Relaxed structures from a DFT study of the bcc Mo(110) / 3.6 B atoms per nm² / bcc Mo(110) junction

They can include metastable forms and reference structures, such as a clean host or a free molecule. Learned potentials proposed many of the starting structures, and made any amorphous part.

The stack (B2Mo79), relaxed in r2SCAN under constraints:
81
Lattice="7.7178 0 0 2.5726 7.2764 0 0 0 34" pbc="T T F"
Mo 3.859 0 6.5
Mo 1.286 0.91 6.5
Mo 6.431 1.819 6.5
Mo 3.859 2.729 6.5
Mo 1.286 3.638 6.5
Mo 6.431 4.548 6.5
Mo 3.859 5.457 6.5
Mo 9.004 6.367 6.5
Mo 0 0 8.728
Mo 5.145 0.91 8.728
Mo 2.573 1.819 8.728
Mo 7.718 2.729 8.728
Mo 5.145 3.638 8.728
Mo 2.573 4.548 8.728
Mo 7.718 5.457 8.728
Mo 5.145 6.367 8.728
Mo 3.859 5.458 10.95
Mo 3.86 -0.001 10.959
Mo 1.284 0.914 10.959
Mo 6.43 1.82 10.953
Mo 3.86 2.727 10.956
Mo 1.286 3.638 10.96
Mo 6.436 4.545 10.961
Mo 9.003 6.365 10.956
Mo 7.711 0.008 13.175
Mo 5.149 0.903 13.197
Mo 2.567 1.823 13.19
Mo 7.725 2.734 13.199
Mo 5.15 3.639 13.177
Mo 2.567 4.544 13.187
Mo 7.726 5.444 13.202
Mo 5.158 6.372 13.161
Mo 3.876 5.483 15.329
Mo 1.256 0.92 15.397
Mo 6.407 1.825 15.406
Mo 3.841 2.687 15.388
Mo 6.421 4.523 15.42
Mo 8.992 6.349 15.433
Mo 6.416 7.253 15.401
Mo 1.346 3.657 15.532
B 2.798 5.138 17.232
Mo 7.606 0.034 17.611
Mo 5.04 0.853 17.627
Mo 2.47 1.666 17.644
Mo 4.958 3.59 17.601
Mo 5.043 6.282 17.599
Mo 7.617 2.706 17.654
Mo 7.675 5.393 17.658
B 2.204 3.838 18.059
Mo 3.567 5.313 19.711
Mo 3.658 2.62 19.833
Mo 6.223 4.457 19.838
Mo 1.099 0.782 19.862
Mo 6.23 1.726 19.855
Mo 8.77 3.495 19.927
Mo 8.799 6.295 19.869
Mo 6.235 7.153 19.856
Mo 4.927 0.799 22.066
Mo 2.36 1.696 22.086
Mo 7.49 2.609 22.099
Mo 4.919 3.534 22.06
Mo 2.362 4.434 22.073
Mo 7.495 5.34 22.083
Mo 4.924 6.247 22.063
Mo 10.079 7.153 22.07
Mo 1.066 0.793 24.302
Mo 6.211 1.703 24.302
Mo 3.639 2.612 24.302
Mo 8.784 3.522 24.302
Mo 6.211 4.431 24.302
Mo 3.639 5.341 24.302
Mo 8.784 6.25 24.302
Mo 6.211 7.16 24.302
Mo 4.925 0.793 26.53
Mo 2.352 1.703 26.53
Mo 7.498 2.612 26.53
Mo 4.925 3.522 26.53
Mo 2.352 4.431 26.53
Mo 7.498 5.341 26.53
Mo 4.925 6.25 26.53
Mo 10.07 7.16 26.53

The stack (B2Mo79), relaxed in r2SCAN under constraints:
81
Lattice="7.7178 0 0 2.5726 7.2764 0 0 0 34" pbc="T T F"
Mo 3.859 0 6.5
Mo 1.286 0.91 6.5
Mo 6.431 1.819 6.5
Mo 3.859 2.729 6.5
Mo 1.286 3.638 6.5
Mo 6.431 4.548 6.5
Mo 3.859 5.457 6.5
Mo 9.004 6.367 6.5
Mo 0 0 8.728
Mo 5.145 0.91 8.728
Mo 2.573 1.819 8.728
Mo 7.718 2.729 8.728
Mo 5.145 3.638 8.728
Mo 2.573 4.548 8.728
Mo 7.718 5.457 8.728
Mo 5.145 6.367 8.728
Mo 3.859 0 10.961
Mo 1.286 0.91 10.951
Mo 6.431 1.82 10.956
Mo 3.861 2.73 10.958
Mo 1.286 3.638 10.961
Mo 6.429 4.546 10.958
Mo 3.859 5.456 10.956
Mo 9.004 6.367 10.951
Mo 0 0 13.186
Mo 5.143 0.912 13.183
Mo 2.583 1.826 13.187
Mo 7.717 2.732 13.184
Mo 5.145 3.638 13.202
Mo 2.574 4.544 13.184
Mo 7.707 5.451 13.187
Mo 5.147 6.365 13.183
Mo 3.859 0 15.38
Mo 1.295 0.916 15.378
Mo 6.432 1.817 15.414
Mo 1.286 3.638 15.377
Mo 3.858 5.46 15.414
Mo 8.996 6.361 15.378
Mo 3.894 2.751 15.478
Mo 6.398 4.526 15.476
Mo 0 0 17.595
Mo 5.158 0.813 17.596
Mo 2.595 1.838 17.593
Mo 7.797 2.685 17.596
B 5.61 2.966 17.636
B 4.68 4.311 17.638
Mo 2.493 4.591 17.596
Mo 7.695 5.438 17.592
Mo 5.132 6.463 17.596
Mo 3.899 2.756 19.709
Mo 6.389 4.519 19.707
Mo 3.858 0 19.813
Mo 1.297 0.918 19.815
Mo 6.438 1.808 19.785
Mo 1.286 3.638 19.816
Mo 3.851 5.467 19.785
Mo 8.992 6.358 19.815
Mo -0.001 0 22.014
Mo 5.141 0.913 22.014
Mo 2.582 1.824 22.008
Mo 7.716 2.733 22.014
Mo 5.145 3.638 21.995
Mo 2.573 4.543 22.014
Mo 7.707 5.452 22.008
Mo 5.148 6.363 22.014
Mo 3.858 0 24.238
Mo 1.286 0.909 24.238
Mo 6.431 1.819 24.238
Mo 3.858 2.729 24.238
Mo 1.286 3.638 24.238
Mo 6.431 4.548 24.238
Mo 3.858 5.457 24.238
Mo 9.003 6.367 24.238
Mo -0.001 0 26.466
Mo 5.144 0.909 26.466
Mo 2.572 1.819 26.466
Mo 7.717 2.729 26.466
Mo 5.144 3.638 26.466
Mo 2.572 4.548 26.466
Mo 7.717 5.457 26.466
Mo 5.144 6.367 26.466

The stack (B2Mo79), relaxed in r2SCAN under constraints:
81
Lattice="7.7178 0 0 2.5726 7.2764 0 0 0 34" pbc="T T F"
Mo 3.859 0 6.5
Mo 1.286 0.91 6.5
Mo 6.431 1.819 6.5
Mo 3.859 2.729 6.5
Mo 1.286 3.638 6.5
Mo 6.431 4.548 6.5
Mo 3.859 5.457 6.5
Mo 9.004 6.367 6.5
Mo 0 0 8.728
Mo 5.145 0.91 8.728
Mo 2.573 1.819 8.728
Mo 7.718 2.729 8.728
Mo 5.145 3.638 8.728
Mo 2.573 4.548 8.728
Mo 7.718 5.457 8.728
Mo 5.145 6.367 8.728
Mo 1.296 0.92 10.95
Mo 8.998 3.633 10.948
Mo 6.419 4.544 10.95
Mo 3.865 5.459 10.947
Mo 9.003 6.37 10.938
Mo 3.856 0.005 10.962
Mo 6.426 1.824 10.961
Mo 3.868 2.717 10.977
Mo 0.031 0.03 13.142
Mo 2.578 4.537 13.139
Mo 7.682 5.437 13.143
Mo 5.165 0.883 13.237
Mo 2.573 1.833 13.203
Mo 7.715 2.736 13.206
Mo 5.133 3.644 13.205
Mo 5.139 6.373 13.209
B 9.225 6.056 14.606
Mo 1.303 0.964 15.435
Mo 6.444 1.818 15.434
Mo 3.845 2.753 15.435
Mo 8.985 3.775 15.434
Mo 6.381 4.548 15.435
Mo 3.729 5.521 15.434
Mo 6.429 7.265 15.434
B 9.212 6.072 16.255
Mo 5.164 0.886 17.628
Mo 0.028 0.032 17.723
Mo 2.572 1.835 17.661
Mo 7.714 2.739 17.661
Mo 5.132 3.645 17.66
Mo 2.575 4.542 17.725
Mo 7.681 5.44 17.722
Mo 5.137 6.374 17.658
Mo 3.853 0.007 19.9
Mo 1.294 0.921 19.913
Mo 6.425 1.827 19.901
Mo 3.866 2.719 19.884
Mo 8.996 3.635 19.915
Mo 6.418 4.546 19.913
Mo 3.864 5.463 19.914
Mo 9.001 6.372 19.926
Mo 7.718 0.006 22.139
Mo 5.143 0.913 22.136
Mo 2.573 1.822 22.136
Mo 7.715 2.73 22.134
Mo 5.143 3.64 22.137
Mo 2.574 4.546 22.136
Mo 7.712 5.46 22.139
Mo 5.146 6.37 22.134
Mo 3.858 0.002 24.365
Mo 1.285 0.911 24.365
Mo 6.431 1.821 24.365
Mo 3.858 2.73 24.365
Mo 9.003 3.64 24.365
Mo 6.431 4.55 24.365
Mo 3.858 5.459 24.365
Mo 9.003 6.369 24.365
Mo 7.717 0.002 26.593
Mo 5.144 0.911 26.593
Mo 2.572 1.821 26.593
Mo 7.717 2.73 26.593
Mo 5.144 3.64 26.593
Mo 2.572 4.55 26.593
Mo 7.717 5.459 26.593
Mo 5.144 6.369 26.593

The stack (B2Mo80), relaxed in r2SCAN under constraints:
82
Lattice="7.7178 0 0 2.5726 7.2764 0 0 0 34" pbc="T T F"
Mo 3.859 0 6.5
Mo 1.286 0.91 6.5
Mo 6.431 1.819 6.5
Mo 3.859 2.729 6.5
Mo 1.286 3.638 6.5
Mo 6.431 4.548 6.5
Mo 3.859 5.457 6.5
Mo 9.004 6.367 6.5
Mo 0 0 8.728
Mo 5.145 0.91 8.728
Mo 2.573 1.819 8.728
Mo 7.718 2.729 8.728
Mo 5.145 3.638 8.728
Mo 2.573 4.548 8.728
Mo 7.718 5.457 8.728
Mo 5.145 6.367 8.728
Mo 1.286 0.899 10.957
Mo 6.434 1.815 10.958
Mo 3.856 2.729 10.953
Mo 9.003 3.64 10.952
Mo 6.437 4.549 10.956
Mo 3.852 5.467 10.96
Mo 9.001 6.37 10.958
Mo 6.433 7.264 10.953
Mo 2.56 1.802 13.148
Mo 5.152 3.679 13.138
Mo 5.129 0.886 13.174
Mo 7.734 2.726 13.188
Mo 2.553 4.588 13.164
Mo 7.73 5.448 13.214
Mo 5.15 6.353 13.217
Mo 2.577 7.269 13.223
Mo 3.698 2.892 15.22
Mo 6.268 1.941 15.304
Mo 1.343 0.857 15.492
Mo 8.973 3.583 15.471
Mo 6.481 4.537 15.478
Mo 3.93 5.442 15.5
Mo 9.087 6.302 15.517
Mo 6.507 7.238 15.49
B 7.243 0.759 16.647
B 4.556 1.722 16.651
Mo 2.738 1.625 17.805
Mo 7.865 2.52 17.807
Mo 5.285 3.456 17.78
Mo 2.724 4.316 17.797
Mo 7.891 5.222 17.82
Mo 5.398 6.175 17.827
Mo 5.531 0.541 17.994
Mo 2.956 6.867 18.077
Mo 1.522 0.68 20.149
Mo 6.67 1.596 20.123
Mo 4.077 2.489 20.074
Mo 1.504 3.405 20.08
Mo 6.642 4.31 20.083
Mo 4.101 5.171 20.133
Mo 6.638 7.032 20.109
Mo 9.22 6.079 20.159
Mo 5.365 0.667 22.338
Mo 2.795 1.583 22.34
Mo 7.939 2.493 22.344
Mo 5.371 3.388 22.339
Mo 2.802 4.291 22.337
Mo 7.935 5.208 22.34
Mo 5.369 6.117 22.345
Mo 2.798 7.029 22.344
Mo 1.509 0.662 24.568
Mo 6.655 1.572 24.568
Mo 4.082 2.481 24.568
Mo 1.509 3.391 24.568
Mo 6.655 4.3 24.568
Mo 4.082 5.21 24.568
Mo 9.227 6.119 24.568
Mo 6.655 7.029 24.568
Mo 5.368 0.662 26.796
Mo 2.796 1.572 26.796
Mo 7.941 2.481 26.796
Mo 5.368 3.391 26.796
Mo 2.796 4.3 26.796
Mo 7.941 5.21 26.796
Mo 5.368 6.119 26.796
Mo 2.796 7.029 26.796

The stack (B2Mo80), relaxed in r2SCAN under constraints:
82
Lattice="7.7178 0 0 2.5726 7.2764 0 0 0 34" pbc="T T F"
Mo 3.859 0 6.5
Mo 1.286 0.91 6.5
Mo 6.431 1.819 6.5
Mo 3.859 2.729 6.5
Mo 1.286 3.638 6.5
Mo 6.431 4.548 6.5
Mo 3.859 5.457 6.5
Mo 9.004 6.367 6.5
Mo 0 0 8.728
Mo 5.145 0.91 8.728
Mo 2.573 1.819 8.728
Mo 7.718 2.729 8.728
Mo 5.145 3.638 8.728
Mo 2.573 4.548 8.728
Mo 7.718 5.457 8.728
Mo 5.145 6.367 8.728
Mo 1.289 0.91 10.957
Mo 6.43 1.822 10.958
Mo 3.858 2.727 10.956
Mo 1.288 3.637 10.952
Mo 6.434 4.548 10.957
Mo 3.857 5.46 10.958
Mo 9.003 6.365 10.956
Mo 6.433 7.275 10.952
Mo 7.71 0.01 13.184
Mo 5.144 0.906 13.188
Mo 2.575 1.814 13.186
Mo 7.723 2.728 13.19
Mo 5.137 3.649 13.184
Mo 2.571 4.544 13.188
Mo 7.721 5.453 13.186
Mo 5.15 6.366 13.19
Mo 1.309 0.917 15.413
Mo 6.409 1.852 15.386
Mo 3.845 2.71 15.411
Mo 1.296 3.626 15.43
Mo 6.454 4.555 15.413
Mo 3.837 5.49 15.386
Mo 8.99 6.348 15.411
Mo 6.441 7.264 15.43
Mo 7.626 0.127 17.473
Mo 5.054 3.765 17.473
Mo 5.148 0.871 17.718
Mo 2.612 1.761 17.712
Mo 7.757 2.715 17.718
Mo 2.576 4.509 17.718
Mo 7.757 5.399 17.712
Mo 5.184 6.354 17.718
B 5.889 2.587 18.891
B 3.317 6.225 18.891
Mo 1.486 0.663 20.063
Mo 4.022 2.456 20.064
Mo 1.453 3.409 20.073
Mo 6.631 4.301 20.063
Mo 9.167 6.094 20.064
Mo 6.598 7.047 20.073
Mo 6.728 1.405 20.303
Mo 4.156 5.043 20.303
Mo 5.328 0.617 22.372
Mo 2.77 1.543 22.356
Mo 7.933 2.461 22.373
Mo 5.371 3.322 22.394
Mo 2.755 4.256 22.372
Mo 7.915 5.182 22.356
Mo 5.36 6.099 22.373
Mo 2.798 6.96 22.394
Mo 1.491 0.623 24.598
Mo 6.636 1.533 24.598
Mo 4.064 2.442 24.598
Mo 1.491 3.352 24.598
Mo 6.636 4.261 24.598
Mo 4.064 5.171 24.598
Mo 9.209 6.08 24.598
Mo 6.636 6.99 24.598
Mo 5.35 0.623 26.826
Mo 2.777 1.533 26.826
Mo 7.923 2.442 26.826
Mo 5.35 3.352 26.826
Mo 2.777 4.261 26.826
Mo 7.923 5.171 26.826
Mo 5.35 6.08 26.826
Mo 2.777 6.99 26.826

The stack (B2Mo80), relaxed in r2SCAN under constraints:
82
Lattice="7.7178 0 0 2.5726 7.2764 0 0 0 34" pbc="T T F"
Mo 3.859 0 6.5
Mo 1.286 0.91 6.5
Mo 6.431 1.819 6.5
Mo 3.859 2.729 6.5
Mo 1.286 3.638 6.5
Mo 6.431 4.548 6.5
Mo 3.859 5.457 6.5
Mo 9.004 6.367 6.5
Mo 0 0 8.728
Mo 5.145 0.91 8.728
Mo 2.573 1.819 8.728
Mo 7.718 2.729 8.728
Mo 5.145 3.638 8.728
Mo 2.573 4.548 8.728
Mo 7.718 5.457 8.728
Mo 5.145 6.367 8.728
Mo 6.397 1.796 10.928
Mo 3.893 5.48 10.928
Mo 3.859 0 10.974
Mo 1.292 0.903 10.964
Mo 3.863 2.721 10.961
Mo 1.286 3.638 10.954
Mo 6.427 4.555 10.961
Mo 8.998 6.374 10.964
Mo 7.573 2.626 13.062
Mo 2.717 4.651 13.062
Mo 0 0 13.218
Mo 2.61 1.764 13.196
Mo 5.145 3.638 13.221
Mo 7.681 5.512 13.196
Mo 5.128 0.899 13.272
Mo 5.162 6.377 13.272
Mo 1.287 3.638 14.722
Mo 3.859 0 15.548
Mo 6.446 1.829 15.506
Mo 3.844 5.447 15.506
Mo 1.286 0.919 15.558
Mo 3.847 2.733 15.559
Mo 6.443 4.543 15.559
Mo 9.004 6.356 15.558
B 1.792 2.92 16.581
B 8.498 4.355 16.581
Mo 0 0 17.83
Mo 5.178 0.935 17.837
Mo 5.145 3.638 17.832
Mo 5.112 6.341 17.837
Mo 7.708 2.724 17.885
Mo 2.581 4.551 17.884
Mo 2.665 1.684 18.018
Mo 7.624 5.592 18.018
Mo 1.278 0.893 20.129
Mo 6.429 1.818 20.107
Mo 3.876 2.731 20.132
Mo 1.286 3.638 20.135
Mo 6.414 4.545 20.132
Mo 3.861 5.457 20.107
Mo 9.012 6.383 20.129
Mo 3.859 0 20.174
Mo 0 0 22.364
Mo 5.149 0.91 22.363
Mo 2.571 1.822 22.36
Mo 7.716 2.728 22.358
Mo 5.145 3.638 22.364
Mo 2.573 4.549 22.358
Mo 7.719 5.454 22.36
Mo 5.141 6.366 22.363
Mo 3.859 0 24.589
Mo 1.286 0.91 24.589
Mo 6.431 1.819 24.589
Mo 3.859 2.729 24.589
Mo 1.286 3.638 24.589
Mo 6.431 4.548 24.589
Mo 3.859 5.457 24.589
Mo 9.004 6.367 24.589
Mo 0 0 26.817
Mo 5.145 0.91 26.817
Mo 2.572 1.819 26.817
Mo 7.718 2.729 26.817
Mo 5.145 3.638 26.817
Mo 2.572 4.548 26.817
Mo 7.718 5.457 26.817
Mo 5.145 6.367 26.817

The stack (B2Mo80), relaxed in r2SCAN under constraints:
82
Lattice="7.7178 0 0 2.5726 7.2764 0 0 0 34" pbc="T T F"
Mo 3.859 0 6.5
Mo 1.286 0.91 6.5
Mo 6.431 1.819 6.5
Mo 3.859 2.729 6.5
Mo 1.286 3.638 6.5
Mo 6.431 4.548 6.5
Mo 3.859 5.457 6.5
Mo 9.004 6.367 6.5
Mo 0 0 8.728
Mo 5.145 0.91 8.728
Mo 2.573 1.819 8.728
Mo 7.718 2.729 8.728
Mo 5.145 3.638 8.728
Mo 2.573 4.548 8.728
Mo 7.718 5.457 8.728
Mo 5.145 6.367 8.728
Mo 3.854 0.003 10.958
Mo 1.294 0.909 10.951
Mo 6.432 1.824 10.954
Mo 3.853 2.735 10.961
Mo 1.293 3.631 10.965
Mo 6.428 4.544 10.952
Mo 3.863 5.45 10.957
Mo 9.002 6.369 10.953
Mo 0.027 0.014 13.148
Mo 5.124 0.946 13.149
Mo 2.584 1.813 13.232
Mo 7.725 2.728 13.185
Mo 5.143 3.634 13.203
Mo 2.569 4.542 13.194
Mo 7.692 5.443 13.169
Mo 5.147 6.359 13.189
Mo 8.885 6.549 15.201
Mo 6.495 1.874 15.401
Mo 3.829 5.395 15.415
Mo 1.284 0.872 15.453
Mo 3.895 2.68 15.484
Mo 1.33 3.615 15.494
Mo 6.452 4.525 15.452
Mo 6.399 7.248 15.496
B 1.981 5.373 16.629
Mo 5.53 1.041 17.743
Mo 7.802 5.385 17.742
Mo 4.866 6.035 17.745
B 6.507 7.13 17.746
Mo 2.609 7.167 17.738
Mo 2.619 1.616 17.76
Mo 7.853 2.669 17.764
Mo 5.285 3.531 17.762
Mo 2.755 4.18 18.054
Mo 1.363 0.761 20.047
Mo 6.505 4.411 20.045
Mo 6.523 7.133 19.987
Mo 6.543 1.695 20.084
Mo 3.982 2.549 20.084
Mo 1.345 3.48 20.091
Mo 3.944 5.317 20.138
Mo 9.095 6.224 20.053
Mo 5.241 0.758 22.294
Mo 2.665 1.664 22.28
Mo 7.806 2.585 22.301
Mo 5.237 3.49 22.304
Mo 2.657 4.396 22.304
Mo 7.797 5.323 22.281
Mo 5.234 6.223 22.298
Mo 2.656 7.137 22.304
Mo 1.374 0.763 24.521
Mo 6.519 1.672 24.521
Mo 3.946 2.582 24.521
Mo 1.374 3.491 24.521
Mo 6.519 4.401 24.521
Mo 3.946 5.31 24.521
Mo 9.091 6.22 24.521
Mo 6.519 7.13 24.521
Mo 5.233 0.763 26.749
Mo 2.66 1.672 26.749
Mo 7.805 2.582 26.749
Mo 5.233 3.491 26.749
Mo 2.66 4.401 26.749
Mo 7.805 5.31 26.749
Mo 5.233 6.22 26.749
Mo 2.66 7.13 26.749

The stack (B2Mo79), relaxed in r2SCAN under constraints:
81
Lattice="7.7178 0 0 2.5726 7.2764 0 0 0 34" pbc="T T F"
Mo 3.859 0 6.5
Mo 1.286 0.91 6.5
Mo 6.431 1.819 6.5
Mo 3.859 2.729 6.5
Mo 1.286 3.638 6.5
Mo 6.431 4.548 6.5
Mo 3.859 5.457 6.5
Mo 9.004 6.367 6.5
Mo 0 0 8.728
Mo 5.145 0.91 8.728
Mo 2.573 1.819 8.728
Mo 7.718 2.729 8.728
Mo 5.145 3.638 8.728
Mo 2.573 4.548 8.728
Mo 7.718 5.457 8.728
Mo 5.145 6.367 8.728
Mo 1.309 0.905 10.945
Mo 6.429 1.82 10.943
Mo 3.861 5.463 10.936
Mo 3.865 0.001 10.972
Mo 3.862 2.73 10.963
Mo 9.002 3.648 10.956
Mo 6.434 4.548 10.961
Mo 8.994 6.37 10.954
Mo 7.735 2.67 13.147
Mo 5.084 3.68 13.136
Mo 2.622 7.226 13.097
Mo 2.567 1.844 13.194
Mo 2.56 4.555 13.184
Mo 5.159 6.383 13.218
Mo 5.182 0.954 13.252
Mo 7.682 5.44 13.261
B 6.836 1.227 14.727
Mo 3.868 0.092 15.449
Mo 1.207 0.993 15.437
Mo 3.767 2.779 15.445
Mo 9.028 3.755 15.446
B 7.163 5.263 15.432
Mo 3.934 5.492 15.436
Mo 9.118 6.445 15.425
Mo 6.387 3.225 15.453
Mo 5.158 0.977 17.628
Mo 7.683 5.495 17.608
Mo 5.132 6.415 17.645
Mo 7.704 0.056 17.691
Mo 2.55 1.875 17.672
Mo 7.727 2.76 17.745
Mo 5.083 3.685 17.738
Mo 2.56 4.609 17.675
Mo 3.858 0.053 19.87
Mo 1.283 0.943 19.901
Mo 6.414 1.863 19.913
Mo 3.842 2.782 19.896
Mo 8.983 3.689 19.894
Mo 6.409 4.6 19.902
Mo 3.836 5.525 19.901
Mo 8.982 6.413 19.894
Mo 7.7 0.049 22.13
Mo 5.126 0.956 22.119
Mo 2.556 1.867 22.118
Mo 7.698 2.772 22.128
Mo 5.127 3.688 22.129
Mo 2.557 4.593 22.125
Mo 7.7 5.508 22.118
Mo 5.128 6.411 22.13
Mo 3.843 0.047 24.353
Mo 1.271 0.957 24.353
Mo 6.416 1.866 24.353
Mo 3.843 2.776 24.353
Mo 8.988 3.685 24.353
Mo 6.416 4.595 24.353
Mo 3.843 5.505 24.353
Mo 8.988 6.414 24.353
Mo 7.702 0.047 26.581
Mo 5.129 0.957 26.581
Mo 2.557 1.866 26.581
Mo 7.702 2.776 26.581
Mo 5.129 3.685 26.581
Mo 2.557 4.595 26.581
Mo 7.702 5.505 26.581
Mo 5.129 6.414 26.581

The stack (B2Mo79), relaxed in r2SCAN under constraints:
81
Lattice="7.7178 0 0 2.5726 7.2764 0 0 0 34" pbc="T T F"
Mo 3.859 0 6.5
Mo 1.286 0.91 6.5
Mo 6.431 1.819 6.5
Mo 3.859 2.729 6.5
Mo 1.286 3.638 6.5
Mo 6.431 4.548 6.5
Mo 3.859 5.457 6.5
Mo 9.004 6.367 6.5
Mo 0 0 8.728
Mo 5.145 0.91 8.728
Mo 2.573 1.819 8.728
Mo 7.718 2.729 8.728
Mo 5.145 3.638 8.728
Mo 2.573 4.548 8.728
Mo 7.718 5.457 8.728
Mo 5.145 6.367 8.728
Mo 6.435 1.817 10.948
Mo 6.428 4.545 10.942
Mo 3.857 5.461 10.949
Mo 3.857 0.001 10.953
Mo 1.278 0.903 10.971
Mo 3.857 2.727 10.959
Mo 1.29 3.638 10.955
Mo 9.008 6.367 10.959
Mo 5.13 3.626 13.145
Mo 5.167 0.915 13.184
Mo 2.576 1.819 13.191
Mo 7.731 2.737 13.174
Mo 2.589 4.564 13.191
Mo 7.697 5.439 13.163
Mo 5.163 6.373 13.177
Mo 10.275 7.264 13.219
Mo 1.351 0.948 15.349
B 8.205 5.805 15.314
Mo 6.433 1.859 15.358
Mo 3.867 2.718 15.426
Mo 9.008 3.706 15.409
Mo 6.352 4.482 15.391
Mo 3.92 5.433 15.385
Mo 6.512 7.257 15.425
Mo 9.685 6.819 16.532
Mo 2.526 1.792 17.628
Mo 7.671 2.651 17.635
Mo 7.615 5.402 17.595
Mo 5.078 6.375 17.627
Mo 5.117 0.956 17.713
Mo 5.101 3.626 17.655
Mo 2.573 4.471 17.671
B 7.335 0.595 18.416
Mo 8.985 6.395 19.79
Mo 3.802 -0.001 19.865
Mo 1.241 0.932 19.896
Mo 3.797 2.737 19.893
Mo 8.942 3.645 19.859
Mo 6.387 4.571 19.872
Mo 3.812 5.463 19.855
Mo 6.335 1.897 19.967
Mo 7.654 0.014 22.102
Mo 5.086 0.915 22.115
Mo 2.517 1.835 22.11
Mo 7.669 2.752 22.12
Mo 5.074 3.669 22.111
Mo 2.513 4.573 22.098
Mo 7.664 5.47 22.099
Mo 5.09 6.384 22.102
Mo 3.802 0.02 24.333
Mo 1.229 0.93 24.333
Mo 6.375 1.839 24.333
Mo 3.802 2.749 24.333
Mo 8.947 3.658 24.333
Mo 6.375 4.568 24.333
Mo 3.802 5.477 24.333
Mo 8.947 6.387 24.333
Mo 7.661 0.02 26.561
Mo 5.088 0.93 26.561
Mo 2.516 1.839 26.561
Mo 7.661 2.749 26.561
Mo 5.088 3.658 26.561
Mo 2.516 4.568 26.561
Mo 7.661 5.477 26.561
Mo 5.088 6.387 26.561

The stack (B2Mo79), relaxed in r2SCAN under constraints:
81
Lattice="7.7178 0 0 2.5726 7.2764 0 0 0 34" pbc="T T F"
Mo 3.859 0 6.5
Mo 1.286 0.91 6.5
Mo 6.431 1.819 6.5
Mo 3.859 2.729 6.5
Mo 1.286 3.638 6.5
Mo 6.431 4.548 6.5
Mo 3.859 5.457 6.5
Mo 9.004 6.367 6.5
Mo 0 0 8.728
Mo 5.145 0.91 8.728
Mo 2.573 1.819 8.728
Mo 7.718 2.729 8.728
Mo 5.145 3.638 8.728
Mo 2.573 4.548 8.728
Mo 7.718 5.457 8.728
Mo 5.145 6.367 8.728
Mo 3.858 0.003 10.943
Mo 3.853 2.744 10.943
Mo 1.291 3.624 10.943
Mo 9.003 6.365 10.943
Mo 1.288 0.903 10.966
Mo 6.434 1.815 10.964
Mo 6.428 4.553 10.964
Mo 3.856 5.465 10.966
Mo 5.136 0.956 13.108
Mo 7.725 5.412 13.109
Mo 2.575 1.834 13.169
Mo 7.725 2.735 13.196
Mo 5.136 3.633 13.196
Mo 2.568 4.535 13.17
Mo 5.188 6.4 13.258
Mo 10.246 7.245 13.258
Mo 1.411 0.993 15.428
Mo 6.482 1.826 15.426
Mo 3.866 2.65 15.431
Mo 8.995 3.717 15.431
Mo 6.378 4.542 15.426
Mo 3.732 5.375 15.428
B 5.519 6.695 15.428
Mo 7.717 6.822 15.423
B 9.915 6.95 15.427
Mo 7.723 2.734 17.65
Mo 5.137 3.632 17.65
Mo 5.175 6.389 17.594
Mo 10.257 7.254 17.593
Mo 5.136 0.95 17.741
Mo 2.581 1.832 17.679
Mo 2.56 4.535 17.678
Mo 7.723 5.416 17.741
Mo 3.859 0.004 19.906
Mo 1.283 0.9 19.882
Mo 6.432 1.813 19.88
Mo 3.847 2.742 19.903
Mo 1.295 3.623 19.903
Mo 6.428 4.552 19.88
Mo 3.86 5.466 19.881
Mo 9.002 6.362 19.906
Mo -0.001 0.001 22.115
Mo 5.144 0.909 22.126
Mo 2.572 1.815 22.125
Mo 7.716 2.732 22.116
Mo 5.145 3.633 22.116
Mo 2.572 4.55 22.125
Mo 7.718 5.456 22.125
Mo 5.144 6.364 22.115
Mo 1.286 0.908 24.349
Mo 6.432 1.817 24.349
Mo 3.859 2.727 24.349
Mo 1.286 3.637 24.349
Mo 6.432 4.546 24.349
Mo 3.859 5.456 24.349
Mo 9.004 6.365 24.349
Mo 6.432 7.275 24.349
Mo 5.145 0.908 26.577
Mo 2.573 1.817 26.577
Mo 7.718 2.727 26.577
Mo 5.145 3.637 26.577
Mo 2.573 4.546 26.577
Mo 7.718 5.456 26.577
Mo 5.145 6.365 26.577
Mo 2.573 7.275 26.577
